Relaxed structures: amorphous P0.7Zr0.3O2.35 on 4H-SiC

The learned potential PET-MAD made the insulator by melting and quenching. DFT then relaxed each cell, the stacks only partly.

A periodic stack with two interfaces, and hydrogen caps where the channel is cut (C120H24O80P20Si120Zr9), relaxed in r2SCAN:
373
Lattice="9.2284 5.328 0 -9.2284 5.328 0 0 0 46.7143" pbc="T T T"
Si 4.619 2.709 0.001
Si 3.126 5.321 0.004
Si -1.516 8.007 0.038
Si -1.535 2.689 0.066
Si -3.051 5.303 0.108
Si -0.022 5.313 0.083
Si 6.13 5.32 0.052
Si 1.523 8.01 0.074
Si 0.01 10.63 0.055
C 0.025 1.776 0.542
C -3.076 1.782 0.586
C -4.6 4.442 0.637
C 1.553 4.446 0.572
C -6.135 7.102 0.561
C -3.065 7.116 0.574
C 3.079 7.114 0.562
C -7.679 4.449 0.668
C 4.619 4.444 0.721
C 7.682 4.448 0.654
C -0.003 7.093 0.659
C -1.524 4.432 0.756
Si -3.081 1.78 2.498
Si 0.011 1.775 2.491
Si -7.684 4.444 2.528
Si -4.614 4.436 2.508
Si 1.545 4.438 2.495
Si 7.686 4.44 2.532
Si -6.149 7.103 2.478
Si -3.076 7.109 2.509
Si -0.002 7.1 2.538
Si 3.079 7.107 2.491
Si -1.537 4.436 2.577
Si 4.612 4.439 2.551
C -1.538 0.888 3.142
C 1.538 0.888 3.142
C -6.152 3.552 3.142
C -3.076 3.552 3.142
C 0 3.552 3.142
C 3.076 3.552 3.142
C 6.152 3.552 3.142
C -4.614 6.216 3.142
C -1.538 6.216 3.142
C 1.538 6.216 3.142
C 4.614 6.216 3.142
C 0 8.88 3.142
Si -1.538 0.888 5.036
Si 1.538 0.888 5.036
Si -6.152 3.552 5.036
Si -3.076 3.552 5.036
Si 0 3.552 5.036
Si 3.076 3.552 5.036
Si 6.152 3.552 5.036
Si -4.614 6.216 5.036
Si -1.538 6.216 5.036
Si 1.538 6.216 5.036
Si 4.614 6.216 5.036
Si 0 8.88 5.036
C -3.076 1.776 5.666
C 0 1.776 5.666
C 3.076 1.776 5.666
C -7.69 4.44 5.666
C -4.614 4.44 5.666
C -1.538 4.44 5.666
C 1.538 4.44 5.666
C 4.614 4.44 5.666
C 7.69 4.44 5.666
C -3.076 7.104 5.666
C 0 7.104 5.666
C 3.076 7.104 5.666
Si -3.076 1.776 7.554
Si 0 1.776 7.554
Si 3.076 1.776 7.554
Si -7.69 4.44 7.554
Si -4.614 4.44 7.554
Si -1.538 4.44 7.554
Si 1.538 4.44 7.554
Si 4.614 4.44 7.554
Si 7.69 4.44 7.554
Si -3.076 7.104 7.554
Si 0 7.104 7.554
Si 3.076 7.104 7.554
C 0 0 8.178
C -4.614 2.664 8.178
C -1.538 2.664 8.178
C 1.538 2.664 8.178
C 4.614 2.664 8.178
C -6.152 5.328 8.178
C -3.076 5.328 8.178
C 0 5.328 8.178
C 3.076 5.328 8.178
C 6.152 5.328 8.178
C -1.538 7.992 8.178
C 1.538 7.992 8.178
Si 0 0 10.071
Si -4.614 2.664 10.071
Si -1.538 2.664 10.071
Si 1.538 2.664 10.071
Si 4.614 2.664 10.071
Si -6.152 5.328 10.071
Si -3.076 5.328 10.071
Si 0 5.328 10.071
Si 3.076 5.328 10.071
Si 6.152 5.328 10.071
Si -1.538 7.992 10.071
Si 1.538 7.992 10.071
C -3.076 1.776 10.702
C 0 1.776 10.702
C 3.076 1.776 10.702
C -7.69 4.44 10.702
C -4.614 4.44 10.702
C -1.538 4.44 10.702
C 1.538 4.44 10.702
C 4.614 4.44 10.702
C 7.69 4.44 10.702
C -3.076 7.104 10.702
C 0 7.104 10.702
C 3.076 7.104 10.702
H -3.076 1.776 11.772
H 0 1.776 11.772
H 3.076 1.776 11.772
H -7.69 4.44 11.772
H -4.614 4.44 11.772
H -1.538 4.44 11.772
H 1.538 4.44 11.772
H 4.614 4.44 11.772
H 7.69 4.44 11.772
H -3.076 7.104 11.772
H 0 7.104 11.772
H 3.076 7.104 11.772
H -3.076 1.776 15.632
H 0 1.776 15.632
H 3.076 1.776 15.632
H -7.69 4.44 15.632
H -4.614 4.44 15.632
H -1.538 4.44 15.632
H 1.538 4.44 15.632
H 4.614 4.44 15.632
H 7.69 4.44 15.632
H -3.076 7.104 15.632
H 0 7.104 15.632
H 3.076 7.104 15.632
C -3.076 1.776 16.702
C 0 1.776 16.702
C 3.076 1.776 16.702
C -7.69 4.44 16.702
C -4.614 4.44 16.702
C -1.538 4.44 16.702
C 1.538 4.44 16.702
C 4.614 4.44 16.702
C 7.69 4.44 16.702
C -3.076 7.104 16.702
C 0 7.104 16.702
C 3.076 7.104 16.702
Si 0 0 17.333
Si -4.614 2.664 17.333
Si -1.538 2.664 17.333
Si 1.538 2.664 17.333
Si 4.614 2.664 17.333
Si -6.152 5.328 17.333
Si -3.076 5.328 17.333
Si 0 5.328 17.333
Si 3.076 5.328 17.333
Si 6.152 5.328 17.333
Si -1.538 7.992 17.333
Si 1.538 7.992 17.333
C 0 0 19.227
C -4.614 2.664 19.227
C -1.538 2.664 19.227
C 1.538 2.664 19.227
C 4.614 2.664 19.227
C -6.152 5.328 19.227
C -3.076 5.328 19.227
C 0 5.328 19.227
C 3.076 5.328 19.227
C 6.152 5.328 19.227
C -1.538 7.992 19.227
C 1.538 7.992 19.227
Si -3.076 1.776 19.85
Si 0 1.776 19.85
Si 3.076 1.776 19.85
Si -7.69 4.44 19.85
Si -4.614 4.44 19.85
Si -1.538 4.44 19.85
Si 1.538 4.44 19.85
Si 4.614 4.44 19.85
Si 7.69 4.44 19.85
Si -3.076 7.104 19.85
Si 0 7.104 19.85
Si 3.076 7.104 19.85
C -3.076 1.776 21.738
C 0 1.776 21.738
C 3.076 1.776 21.738
C -7.69 4.44 21.738
C -4.614 4.44 21.738
C -1.538 4.44 21.738
C 1.538 4.44 21.738
C 4.614 4.44 21.738
C 7.69 4.44 21.738
C -3.076 7.104 21.738
C 0 7.104 21.738
C 3.076 7.104 21.738
Si -1.538 0.888 22.369
Si 1.538 0.888 22.369
Si -6.152 3.552 22.369
Si -3.076 3.552 22.369
Si 0 3.552 22.369
Si 3.076 3.552 22.369
Si 6.152 3.552 22.369
Si -4.614 6.216 22.369
Si -1.538 6.216 22.369
Si 1.538 6.216 22.369
Si 4.614 6.216 22.369
Si 0 8.88 22.369
C -1.538 0.888 24.262
C 1.538 0.888 24.262
C -6.152 3.552 24.262
C -3.076 3.552 24.262
C 0 3.552 24.262
C 3.076 3.552 24.262
C 6.152 3.552 24.262
C -4.614 6.216 24.262
C -1.538 6.216 24.262
C 1.538 6.216 24.262
C 4.614 6.216 24.262
C 0 8.88 24.262
Si -4.612 4.436 24.842
Si -3.076 1.777 24.896
Si -0.004 1.773 24.904
Si -1.538 4.436 24.908
Si 1.53 4.442 24.883
Si 4.616 4.442 24.887
Si -6.156 7.097 24.864
Si -3.076 7.108 24.901
Si -0.001 7.107 24.855
Si 3.077 7.092 24.909
Si -1.542 9.765 24.909
Si 1.527 9.768 24.909
C -4.623 4.431 26.68
C -6.163 7.081 26.736
C -0.007 7.104 26.692
C -3.089 1.783 26.761
C -0.01 1.773 26.784
C -1.544 4.443 26.828
C 1.511 4.44 26.77
C 4.606 4.436 26.761
C -3.085 7.104 26.845
C -1.563 9.751 26.784
C 1.515 9.764 26.828
C 3.067 7.076 26.867
Si 1.519 2.646 27.328
Si -4.603 2.675 27.349
Si -6.149 5.304 27.32
Si 4.581 2.67 27.351
Si -3.106 5.303 27.353
Si 3.068 5.263 27.41
Si 6.139 5.341 27.447
Si -0.011 5.363 27.38
Si -1.507 7.989 27.391
Si 1.496 7.976 27.38
Si -1.551 2.642 27.47
Si 9.167 5.336 27.492
O 1.771 2.73 28.976
O 4.306 2.742 29.002
O -4.644 2.996 29.006
O -5.896 5.184 28.978
O -3.377 5.184 29.007
O 6.104 5.455 29.029
O 0.036 5.653 29.024
O -1.253 7.789 29.033
O 1.273 7.835 29.02
O -1.591 2.558 29.056
O 3.03 4.896 29.07
O 8.974 5.395 29.06
P 3.021 3.419 29.617
P -4.638 4.454 29.578
P 0.028 7.105 29.695
Zr 7.517 6.276 30.359
O -4.667 4.498 31.04
O 2.997 3.252 31.067
O 0.077 7.12 31.14
O 6.891 4.484 31.426
O -0.067 1.017 31.506
O -2.567 2.273 31.746
O 0.045 3.695 32.115
O -7.012 5.98 32.411
O 2.479 8.199 32.519
P -8.549 5.697 32.639
P -2.756 9.034 32.638
O 0.372 9.554 32.714
O 4.95 3.665 32.815
O -2.197 7.614 32.807
Zr -5.563 4.305 32.958
Zr 3.317 2.51 33.086
P -2.799 2.876 33.135
O -4.582 6.263 33.24
P 0.603 4.344 33.297
O -2.44 4.385 33.269
O -4.306 2.812 33.436
O 2.1 4.108 33.527
O 0.276 5.83 33.516
Zr 0.945 7.728 33.633
O 7 4.525 33.895
O 0.373 1.023 33.98
O -2.131 2.021 34.209
Zr -2.842 6.18 34.268
O -0.049 3.691 34.678
O -6.422 4.684 34.838
O -0.453 8.425 34.987
O 3.166 2.198 35.083
P -1.781 9.091 35.249
O 2.071 7.383 35.326
O -2.841 8.03 35.497
Zr -0.766 1.455 35.571
O -4.096 5.082 35.665
O -1.495 5.544 35.686
P -0.62 4.372 36.01
P -5.518 4.775 36.066
O 7.599 4.981 36.17
O 1.093 1.648 36.383
P 2.562 2.009 36.472
O -1.323 3.167 36.621
O -5.634 3.435 36.848
O 0.582 4.869 36.77
P 2.182 7.793 36.825
O -5.997 5.958 37.02
O 2.912 3.168 37.361
O 1.101 8.607 37.369
O 2.626 6.544 37.639
Zr 1.772 4.799 38.37
O 0.641 2.755 38.612
O 0.323 5.455 39.616
P 1.077 2.737 40.032
O 2.251 3.726 40.161
O 1.698 1.315 40.51
O 1.083 8.539 40.671
O -0.109 3.031 40.947
O -2.591 5.654 41.015
O -5.083 6.351 40.972
Zr -0.458 5.026 41.323
O -4.417 3.924 41.589
P -3.92 5.375 41.669
P -6.507 6.416 41.665
P 1.11 7.936 41.984
O 0.338 6.643 42.258
O -6.809 5.149 42.381
O 2.66 2.299 42.653
O 2.421 7.905 42.797
O 1.022 4.155 43.01
O 4.731 4.508 42.977
O 0.091 8.941 43.042
O -1.653 4.425 43.104
O -4.159 5.695 43.146
O 0.269 1.663 43.321
P 1.248 2.738 43.438
Zr -5.441 3.951 43.471
P 4.692 4.479 44.415
P 0.001 8.891 44.529
P -1.551 4.452 44.556
O -4.631 2.788 45.001
O 1.753 2.793 44.991
O 4.694 3.023 45.092
O -6.143 5.112 45.067
O 3.432 5.202 45.096
O 5.948 5.18 45.13
O -1.268 8.148 45.078
O 1.227 8.138 45.142
O -0.033 10.318 45.125
O -1.521 3.003 45.15
O -2.783 5.17 45.2
O -0.311 5.22 45.154
Si -4.608 2.698 46.601
Si 1.585 2.674 46.596
Si -6.13 5.301 46.645

A periodic stack with two interfaces, and hydrogen caps where the channel is cut (C120H24O80P20Si120Zr9), relaxed in r2SCAN:
373
Lattice="9.2284 5.328 0 -9.2284 5.328 0 0 0 45.621" pbc="T T T"
Si 1.481 2.624 0.008
Si -3.085 5.343 0.024
Si -0.01 5.339 0.02
Si -1.619 8.043 0.006
Si -1.56 2.693 0.13
Si -6.212 5.288 0.081
Si 1.53 8.008 0.095
Si -0.005 10.618 0.079
C 4.586 4.415 0.438
C 3.074 7.078 0.549
C 3.039 1.756 0.617
C -4.63 4.426 0.572
C 1.506 4.414 0.624
C -0.045 7.13 0.584
C -0.023 1.743 0.656
C 7.675 4.446 0.657
C -1.545 4.491 0.664
C -3.099 7.109 0.653
C 6.139 7.109 0.705
C 1.517 9.752 0.75
Si 4.607 4.435 2.45
Si -0.003 1.764 2.531
Si 3.072 1.773 2.511
Si -4.614 4.431 2.491
Si 1.534 4.434 2.509
Si 7.689 4.444 2.527
Si -1.54 4.455 2.532
Si -3.08 7.106 2.522
Si -0.014 7.11 2.507
Si 3.085 7.095 2.479
Si 6.146 7.103 2.533
Si 1.535 9.766 2.576
C -1.538 0.888 3.142
C 1.538 0.888 3.142
C -6.152 3.552 3.142
C -3.076 3.552 3.142
C 0 3.552 3.142
C 3.076 3.552 3.142
C 6.152 3.552 3.142
C -4.614 6.216 3.142
C -1.538 6.216 3.142
C 1.538 6.216 3.142
C 4.614 6.216 3.142
C 0 8.88 3.142
Si -1.538 0.888 5.036
Si 1.538 0.888 5.036
Si -6.152 3.552 5.036
Si -3.076 3.552 5.036
Si 0 3.552 5.036
Si 3.076 3.552 5.036
Si 6.152 3.552 5.036
Si -4.614 6.216 5.036
Si -1.538 6.216 5.036
Si 1.538 6.216 5.036
Si 4.614 6.216 5.036
Si 0 8.88 5.036
C -3.076 1.776 5.666
C 0 1.776 5.666
C 3.076 1.776 5.666
C -7.69 4.44 5.666
C -4.614 4.44 5.666
C -1.538 4.44 5.666
C 1.538 4.44 5.666
C 4.614 4.44 5.666
C 7.69 4.44 5.666
C -3.076 7.104 5.666
C 0 7.104 5.666
C 3.076 7.104 5.666
Si -3.076 1.776 7.554
Si 0 1.776 7.554
Si 3.076 1.776 7.554
Si -7.69 4.44 7.554
Si -4.614 4.44 7.554
Si -1.538 4.44 7.554
Si 1.538 4.44 7.554
Si 4.614 4.44 7.554
Si 7.69 4.44 7.554
Si -3.076 7.104 7.554
Si 0 7.104 7.554
Si 3.076 7.104 7.554
C 0 0 8.178
C -4.614 2.664 8.178
C -1.538 2.664 8.178
C 1.538 2.664 8.178
C 4.614 2.664 8.178
C -6.152 5.328 8.178
C -3.076 5.328 8.178
C 0 5.328 8.178
C 3.076 5.328 8.178
C 6.152 5.328 8.178
C -1.538 7.992 8.178
C 1.538 7.992 8.178
Si 0 0 10.071
Si -4.614 2.664 10.071
Si -1.538 2.664 10.071
Si 1.538 2.664 10.071
Si 4.614 2.664 10.071
Si -6.152 5.328 10.071
Si -3.076 5.328 10.071
Si 0 5.328 10.071
Si 3.076 5.328 10.071
Si 6.152 5.328 10.071
Si -1.538 7.992 10.071
Si 1.538 7.992 10.071
C -3.076 1.776 10.702
C 0 1.776 10.702
C 3.076 1.776 10.702
C -7.69 4.44 10.702
C -4.614 4.44 10.702
C -1.538 4.44 10.702
C 1.538 4.44 10.702
C 4.614 4.44 10.702
C 7.69 4.44 10.702
C -3.076 7.104 10.702
C 0 7.104 10.702
C 3.076 7.104 10.702
H -3.076 1.776 11.772
H 0 1.776 11.772
H 3.076 1.776 11.772
H -7.69 4.44 11.772
H -4.614 4.44 11.772
H -1.538 4.44 11.772
H 1.538 4.44 11.772
H 4.614 4.44 11.772
H 7.69 4.44 11.772
H -3.076 7.104 11.772
H 0 7.104 11.772
H 3.076 7.104 11.772
H -3.076 1.776 15.632
H 0 1.776 15.632
H 3.076 1.776 15.632
H -7.69 4.44 15.632
H -4.614 4.44 15.632
H -1.538 4.44 15.632
H 1.538 4.44 15.632
H 4.614 4.44 15.632
H 7.69 4.44 15.632
H -3.076 7.104 15.632
H 0 7.104 15.632
H 3.076 7.104 15.632
C -3.076 1.776 16.702
C 0 1.776 16.702
C 3.076 1.776 16.702
C -7.69 4.44 16.702
C -4.614 4.44 16.702
C -1.538 4.44 16.702
C 1.538 4.44 16.702
C 4.614 4.44 16.702
C 7.69 4.44 16.702
C -3.076 7.104 16.702
C 0 7.104 16.702
C 3.076 7.104 16.702
Si 0 0 17.333
Si -4.614 2.664 17.333
Si -1.538 2.664 17.333
Si 1.538 2.664 17.333
Si 4.614 2.664 17.333
Si -6.152 5.328 17.333
Si -3.076 5.328 17.333
Si 0 5.328 17.333
Si 3.076 5.328 17.333
Si 6.152 5.328 17.333
Si -1.538 7.992 17.333
Si 1.538 7.992 17.333
C 0 0 19.227
C -4.614 2.664 19.227
C -1.538 2.664 19.227
C 1.538 2.664 19.227
C 4.614 2.664 19.227
C -6.152 5.328 19.227
C -3.076 5.328 19.227
C 0 5.328 19.227
C 3.076 5.328 19.227
C 6.152 5.328 19.227
C -1.538 7.992 19.227
C 1.538 7.992 19.227
Si -3.076 1.776 19.85
Si 0 1.776 19.85
Si 3.076 1.776 19.85
Si -7.69 4.44 19.85
Si -4.614 4.44 19.85
Si -1.538 4.44 19.85
Si 1.538 4.44 19.85
Si 4.614 4.44 19.85
Si 7.69 4.44 19.85
Si -3.076 7.104 19.85
Si 0 7.104 19.85
Si 3.076 7.104 19.85
C -3.076 1.776 21.738
C 0 1.776 21.738
C 3.076 1.776 21.738
C -7.69 4.44 21.738
C -4.614 4.44 21.738
C -1.538 4.44 21.738
C 1.538 4.44 21.738
C 4.614 4.44 21.738
C 7.69 4.44 21.738
C -3.076 7.104 21.738
C 0 7.104 21.738
C 3.076 7.104 21.738
Si -1.538 0.888 22.369
Si 1.538 0.888 22.369
Si -6.152 3.552 22.369
Si -3.076 3.552 22.369
Si 0 3.552 22.369
Si 3.076 3.552 22.369
Si 6.152 3.552 22.369
Si -4.614 6.216 22.369
Si -1.538 6.216 22.369
Si 1.538 6.216 22.369
Si 4.614 6.216 22.369
Si 0 8.88 22.369
C -1.538 0.888 24.262
C 1.538 0.888 24.262
C -6.152 3.552 24.262
C -3.076 3.552 24.262
C 0 3.552 24.262
C 3.076 3.552 24.262
C 6.152 3.552 24.262
C -4.614 6.216 24.262
C -1.538 6.216 24.262
C 1.538 6.216 24.262
C 4.614 6.216 24.262
C 0 8.88 24.262
Si 4.611 4.438 24.848
Si -6.153 7.099 24.84
Si -3.068 1.773 24.88
Si 0.013 1.779 24.883
Si -7.689 4.449 24.909
Si -4.608 4.431 24.923
Si -1.538 4.432 24.894
Si 1.535 4.443 24.903
Si -3.07 7.101 24.869
Si 0.009 7.107 24.894
Si 3.073 7.111 24.894
Si -1.536 9.764 24.91
C -3.034 1.761 26.741
C 4.604 4.426 26.693
C -6.125 7.096 26.677
C -3.055 7.098 26.744
C 0.057 1.796 26.753
C -1.526 4.415 26.783
C -7.68 4.474 26.818
C 0.033 7.117 26.774
C 3.074 7.129 26.77
C -1.528 9.76 26.849
C -4.589 4.417 26.909
C 1.54 4.452 26.853
Si 6.119 5.311 27.348
Si -4.597 7.989 27.263
Si 0.01 0.051 27.44
Si -1.488 2.622 27.406
Si 1.612 2.657 27.368
Si -3.026 5.334 27.419
Si -0.018 5.349 27.401
Si -6.136 5.362 27.394
Si 3.102 5.352 27.36
Si 4.655 7.909 27.425
Si -1.515 7.964 27.392
Si 1.553 8.036 27.465
O 5.781 5.268 28.939
O -4.729 7.855 28.924
O -0.034 0.299 29.04
O -1.348 2.462 29.017
O 2.014 2.608 29.019
O 3.296 5.449 28.98
O -0.277 5.492 29.038
O -6.076 5.717 29.045
O 4.753 7.499 29.01
O -1.537 7.674 29.032
O -2.777 5.508 29.062
O 1.475 8.25 29.056
P -5.969 7.178 29.587
P 4.613 6.059 29.697
P -1.512 6.236 29.701
P -0.796 1.313 30.072
P 1.87 8.204 30.66
O 7.344 5.988 30.772
O 3.292 8.464 30.818
O 0.274 1.989 30.875
O -5.703 7.197 31.041
O 4.542 5.898 31.116
O 1.228 6.898 31.078
O -1.501 6.261 31.155
O 1.018 9.409 31.269
O -0.275 4.202 32.586
P 3.486 2.107 32.748
Zr 0.29 6.06 32.784
O 2.018 2.172 32.929
P 0.765 9.498 32.902
Zr -0.104 2.301 33.004
O 4.225 3.385 33.005
O -0.016 0.111 33.096
O -2.143 2.3 33.179
O 0.049 8.204 33.212
O 2.036 5.383 33.251
O -5.044 6.205 33.257
O -7.097 4.211 33.586
O 5.075 6.176 33.618
P -3.305 2.006 34.083
Zr 3.584 4.985 34.333
O -4.125 3.246 34.405
Zr -5.513 4.863 34.846
O -0.59 6.269 34.778
O 0.425 2.433 34.994
O 2.829 6.841 35.125
O 6.677 6.767 35.417
O 2.656 3.518 35.486
O -6.785 6.345 35.601
P 1.724 2.343 35.803
O -4.139 5.351 36.144
O 4.876 5.178 36.169
P -0.242 6.627 36.172
O 0.831 7.788 36.321
P 2.431 7.563 36.358
O -6.272 3.63 36.512
P 5.82 6.241 36.66
O -1.48 7.267 36.925
O 0.341 5.491 36.961
O -1.491 3.697 37.163
O 5.172 7.518 37.162
O 1.296 2.489 37.306
Zr -3.332 4.133 37.442
O 2.723 6.566 37.513
O 6.812 5.712 37.73
Zr 0.204 3.883 38.193
P -1.886 7.109 38.49
O -2.668 5.846 38.612
O -2.688 8.353 38.85
P 2.818 6.099 39.05
O 1.75 5.002 39.169
O -0.565 7.045 39.271
O -3.488 3.457 39.414
O 4.199 5.688 39.406
Zr 6.916 4.907 39.595
O 2.316 7.43 39.704
O -0.952 3.3 39.791
O -0.473 9.72 39.804
P -2.371 3.049 40.323
Zr 0.66 8.187 40.527
O -2.493 1.482 40.649
O 2.131 1.841 41.691
O -2.544 3.649 41.714
O 6.687 4.213 41.75
O 1.437 6.468 41.988
O -0.688 7.839 42.014
O 1.509 9.571 41.963
O -3.041 7.155 42.099
O 1.038 4.055 42.174
O -4.861 5.483 42.178
O -0.347 1.881 42.301
P -2.037 8.309 42.448
P 1.046 2.429 42.457
Zr -2.525 1.915 42.855
P 1.333 5.361 42.95
P -4.024 6.307 43.004
P 1.513 9.687 43.433
O -4.297 2.516 43.922
O 2.636 5.243 43.862
O -4.66 7.444 43.949
O 1.425 2.528 44.021
O -3.062 5.533 44.004
O 0.151 5.481 43.99
O 6.455 5.587 44.023
O -1.951 8.309 44.012
O 0.228 10.377 44.038
O -6.525 5.133 44.065
O 1.538 8.256 44.071
O -1.536 2.93 44.189
Si 2.992 5.301 45.519
Si 4.67 7.955 45.5
Si 6.184 5.381 45.585
Si -4.642 7.896 45.561
